Relaxed point defects in Ga2SSe (R3m)

Each is one defect in a periodic cell, named by the atoms that it adds and removes. Nearby atoms may have rearranged, and its site needn't be the most stable one. Unless it was free, the lattice is the bulk crystal's, which may come from another functional.

One interstitial Se atom (Ga24S12Se13, charge +1, atomic moments summing to 0.6 μB), relaxed in r2SCAN+rVV10:
49
Lattice="-7.3376 2.1182 -7.8855 -1.8344 -7.4136 -7.8855 -9.1719 1.0591 7.8855" pbc="T T T"
Ga -9.201 -5.274 -15.712
Ga -9.212 -5.351 -13.311
Se -9.087 -3.29 -12.034
S -7.459 -2.181 -9.085
S -9.206 -5.315 -8.978
S -5.621 -5.329 -9.043
S -11.027 -2.129 -8.858
Ga -11.002 -4.278 -7.891
Ga -14.673 -4.214 -7.918
Ga -7.396 -4.233 -7.895
Ga -9.15 -1.071 -7.895
Se -4.777 -2.786 -6.602
Ga -14.629 -4.257 -5.499
Ga -10.991 -4.285 -5.476
Ga -12.86 -1.078 -5.463
Ga -9.137 -1.072 -5.465
Ga -7.375 -4.293 -5.432
Ga -3.72 -4.191 -4.781
Ga -5.376 -1.328 -4.622
Se -12.834 -5.311 -4.276
Se -14.673 -2.167 -4.257
Se -10.998 -2.148 -4.328
Se -5.47 1.011 -4.313
Se -12.863 1.054 -4.312
Se -9.223 -5.33 -4.207
Se -9.188 1.015 -4.229
Se -5.664 -5.4 -4.05
Se -7.482 -2.24 -4.079
Se -3.381 -2.084 -3.59
S -12.684 -0.873 -1.62
S -14.714 2.228 -1.074
S -7.384 -4.21 -1.033
S -9.191 -1.047 -1.005
S -5.511 -1.042 -0.993
S -1.813 -1.035 -0.965
S -11.016 2.113 -1.03
S -11.073 -4.176 -0.941
Ga -12.985 -2.942 -0.687
Ga -14.651 -0.049 -0.513
Ga -5.542 -3.177 0.009
Ga -9.181 -3.131 0.046
Ga -11.086 -0.023 -0.035
Ga -7.363 0.034 0.001
Ga -3.661 0.022 0.024
Ga -7.359 0.023 2.417
Ga -9.179 -3.198 2.47
Ga -11.095 -0.072 2.481
Ga -3.662 0.011 2.459
Se -9.166 -1.071 3.614
